Relaxed surfaces of Ca3Ga2O6 (Pc)

Miller indices refer to the conventional cell with roughly a = 6.5 Å, b = 9.0 Å, c = 10.7 Å, beta = 90.9°. A slab's termination, or an adsorbate's site, needn't be the most stable one. Unless it was free, the lattice is the bulk crystal's, which may come from another functional.

A (010) slab (24 Ca, 16 Ga and 48 O atoms), relaxed in r2SCAN:
88
Lattice="6.4673 0 0 0.0197 10.4236 0 0 0 32.1326" pbc="T T F"
O 2.02 1.386 7.417
Ca 0.671 3.213 7.636
O 5.284 1.862 7.846
Ca 5.22 7.387 7.793
O 0.876 8.275 7.753
Ga 3.696 0.872 7.911
O 0.257 5.478 8.028
O 3.305 6.104 8.042
O 4.414 9.54 7.992
Ca 0.258 10.376 7.98
Ga 1.596 6.712 8.171
O 3.345 0.938 9.852
O 0.922 3.207 9.895
Ga 3.629 5.837 9.887
Ca 3.518 9.056 10.063
O 0.35 0.424 10.214
Ca 5.22 2.187 10.175
O 4.927 7.14 10.17
Ca 6.471 5.205 10.347
O 1.988 6.72 10.299
Ga 1.727 1.637 10.36
O 4.28 4.269 10.509
Ga 1.711 6.886 12.212
O 4.311 9.518 12.169
O 2.045 1.617 12.251
Ca 0.081 0.121 12.447
Ca 3.356 3.719 12.517
O 0.321 5.731 12.523
O 4.927 1.924 12.569
Ca 5.244 7.501 12.589
Ga 3.575 0.662 12.737
O 3.311 6.134 12.728
O 1.095 8.508 12.767
O 3.239 0.636 14.594
O 4.238 4.18 14.609
Ga 3.603 5.894 14.609
Ca 0.065 5.212 14.736
O 0.331 0.31 14.835
O 5.025 7.003 14.903
Ca 1.872 8.931 14.881
Ca 5.211 2.149 14.977
Ga 1.691 1.527 15.098
O 1.001 3.204 15.106
O 1.989 6.567 15.158
O 1.979 1.355 16.974
Ga 1.701 6.738 17.034
O 1.011 8.415 17.026
O 5.015 1.791 17.23
Ca 5.221 7.361 17.156
Ca 1.862 3.72 17.252
O 0.34 5.522 17.298
Ca 0.055 0 17.397
Ga 3.593 0.682 17.523
O 3.249 5.847 17.539
O 4.247 9.391 17.524
O 3.301 0.922 19.405
O 1.085 3.297 19.365
Ga 3.585 5.874 19.395
Ca 5.234 2.29 19.544
O 0.311 0.519 19.61
O 4.937 7.136 19.564
Ca 3.366 8.93 19.615
Ca 0.091 5.333 19.685
Ga 1.702 1.675 19.92
O 2.055 6.828 19.882
O 4.301 4.306 19.963
O 4.29 9.481 21.624
O 1.978 1.508 21.833
Ga 1.737 6.849 21.772
Ca 6.481 10.417 21.786
O 0.359 5.635 21.919
O 4.917 1.929 21.963
Ca 5.23 7.399 21.957
Ca 3.508 3.844 22.069
Ga 3.619 0.625 22.246
O 0.932 8.419 22.237
O 3.355 6.15 22.28
Ga 1.586 1.5 23.961
O 0.247 0.266 24.105
O 3.295 0.893 24.09
O 4.405 4.328 24.141
Ca 0.248 5.165 24.152
Ga 3.706 6.083 24.221
Ca 5.21 2.176 24.34
O 5.294 7.074 24.287
O 0.866 3.063 24.38
Ca 0.681 8.425 24.497
O 2.03 6.597 24.716
